Relaxed structures: La6RuTe5

Films of La6RuTe5 were cut with (010) or (100) faces. Each has the bulk's composition, and bare surfaces. Indices refer to the conventional cell of the ordered crystal (C2/m). The in-plane lattice was held at the bulk's, and all atoms relaxed.

La6RuTe5 (C2/m), relaxed in PBEsol (VASP):
{"group": "C2/m", "cell": {"a": 7.816, "b": 13.381, "c": 7.738, "beta": 109.58}, "sites": [["La", "4i", 0.2246, 0, 0.7573], ["La", "8j", 0.2234, 0.1503, 0.2245], ["Ru", "2a", 0, 0, 0], ["Te", "2d", 0, 0.5, 0.5], ["Te", "4g", 0, 0.3364, 0], ["Te", "4h", 0, 0.1814, 0.5]]}

The (010) surface of La6RuTe5 (C2/m), 13.4 Å film, relaxed in r2SCAN (VASP):
24
Lattice="7.9386 -0.0343 0 -2.7204 7.5064 0 0 0 24.5458" pbc="T T F"
Te 0 0 6.535
Te 2.609 3.736 6.471
La 5.483 2.137 7.044
La -0.265 5.335 7.044
Te 3.969 -0.017 8.844
La 1.211 1.984 8.792
Ru -1.36 3.753 8.806
La 4.007 5.488 8.792
La 5.407 2.059 10.939
La -0.189 5.413 10.939
Te 0 0 11.087
Te 2.609 3.736 11.281
Te 3.969 -0.017 13.265
Te -1.36 3.753 13.459
La 1.172 1.66 13.606
La 4.047 5.812 13.606
Ru 0 0 15.74
Te 2.609 3.736 15.701
La 5.367 1.735 15.754
La -0.149 5.738 15.754
La 1.095 1.582 17.501
La 4.123 5.89 17.501
Te -1.36 3.753 18.011
Te 3.969 -0.017 18.075

The (010) surface of La6RuTe5 (C2/m), 13.4 Å film, relaxed in PBEsol (VASP):
24
Lattice="7.7384 0.0004 0 -2.6196 7.364 0 0 0 24.5458" pbc="T T F"
Te 2.559 3.682 6.531
Te 0 0 6.601
La 5.344 2.11 7.125
La -0.225 5.254 7.125
Te 3.869 0 8.905
La 1.201 1.952 8.864
Ru -1.31 3.682 8.856
La 3.918 5.413 8.864
La 5.248 1.99 11.035
La -0.129 5.375 11.035
Te 0 0 11.092
Te 2.559 3.682 11.278
Te 3.869 0 13.268
La 1.18 1.693 13.511
Te -1.31 3.682 13.453
La 3.938 5.672 13.511
Te 2.559 3.682 15.64
Ru 0 0 15.69
La 5.228 1.731 15.682
La -0.109 5.634 15.682
La 1.084 1.572 17.421
La 4.034 5.792 17.421
Te -1.31 3.682 17.945
Te 3.869 0 18.015

The (100) surface of La6RuTe5 (C2/m), 11.0 Å film, relaxed in r2SCAN (VASP):
36
Lattice="13.6019 0 0 0 7.9386 0 0 0 23.6725" pbc="T T F"
La 6.801 1.19 6.605
La 4.789 5.47 6.612
La 8.813 5.47 6.612
Te 2.259 6.593 8.048
Te 11.343 6.593 8.048
Ru 6.801 6.666 7.986
Te 4.41 2.671 8.089
Te 9.192 2.671 8.089
Te 0 2.602 8.199
La 4.73 7.811 9.737
La 8.872 7.811 9.737
La 6.801 4.148 9.789
La 0 7.878 9.908
La 1.901 4.105 10.17
La 11.701 4.105 10.17
Te 2.393 1.282 11.836
Te 6.801 1.282 11.836
Te 11.209 1.282 11.836
Ru 0 5.251 11.836
Te 4.532 5.251 11.836
Te 9.07 5.251 11.836
La 1.901 6.397 13.503
La 11.701 6.397 13.503
La 0 2.624 13.765
La 4.73 2.691 13.935
La 8.872 2.691 13.935
La 6.801 6.354 13.883
Te 0 7.899 15.473
Te 2.259 3.908 15.624
Te 11.343 3.908 15.624
Te 4.41 7.831 15.583
Te 9.192 7.831 15.583
Ru 6.801 3.836 15.687
La 6.801 1.373 17.068
La 4.789 5.032 17.061
La 8.813 5.032 17.061

The (100) surface of La6RuTe5 (C2/m), 11.0 Å film, relaxed in PBEsol (VASP):
36
Lattice="13.3811 0 0 0 7.7384 0 0 0 23.6725" pbc="T T F"
La 4.741 5.338 6.729
La 8.64 5.338 6.729
La 6.691 1.277 6.751
Te 2.202 6.442 8.072
Te 11.179 6.442 8.072
Ru 6.691 6.531 8.082
Te 4.251 2.596 8.158
Te 9.131 2.596 8.158
Te 0 2.425 8.255
La 4.628 7.615 9.814
La 8.753 7.615 9.814
La 6.691 3.966 9.894
La 0 7.601 10.039
La 1.933 3.97 10.123
La 11.448 3.97 10.123
Te 2.377 1.249 11.836
Te 6.691 1.249 11.836
Te 11.005 1.249 11.836
Ru 0 5.118 11.836
Te 4.429 5.118 11.836
Te 8.952 5.118 11.836
La 1.933 6.267 13.549
La 11.448 6.267 13.549
La 0 2.636 13.634
La 6.691 6.27 13.778
La 4.628 2.622 13.858
La 8.753 2.622 13.858
Te 0 0.074 15.418
Te 4.251 7.641 15.514
Te 9.131 7.641 15.514
Ru 6.691 3.706 15.59
Te 2.202 3.795 15.6
Te 11.179 3.795 15.6
La 6.691 1.221 16.921
La 4.741 4.899 16.943
La 8.64 4.899 16.943
